Relaxed crystal structures

BaCrS2 (P4/nmm), relaxed in r2SCANh:
{"group": "P4/nmm", "origin": 2, "cell": {"a": 4.617, "c": 9.228}, "sites": [["Ba", "2c", 0.25, 0.25, 0.3153], ["Cr", "2c", 0.25, 0.25, 0.9194], ["S", "2a", 0.75, 0.25, 0], ["S", "2c", 0.25, 0.25, 0.6506]]}

Be5Mn2Cr2S9 (I-4m2), relaxed in r2SCAN:
{"group": "I-4m2", "cell": {"a": 3.512, "c": 49.539}, "sites": [["Be", "2a", 0, 0, 0], ["Be", "4e", 0, 0, 0.5484], ["Be", "4e", 0, 0, 0.0967], ["Cr", "4e", 0, 0, 0.6538], ["Mn", "4e", 0, 0, 0.2184], ["S", "4f", 0, 0.5, 0.0242], ["S", "4f", 0, 0.5, 0.5725], ["S", "4f", 0, 0.5, 0.1207], ["S", "4f", 0, 0.5, 0.1867], ["S", "2d", 0, 0.5, 0.75]]}
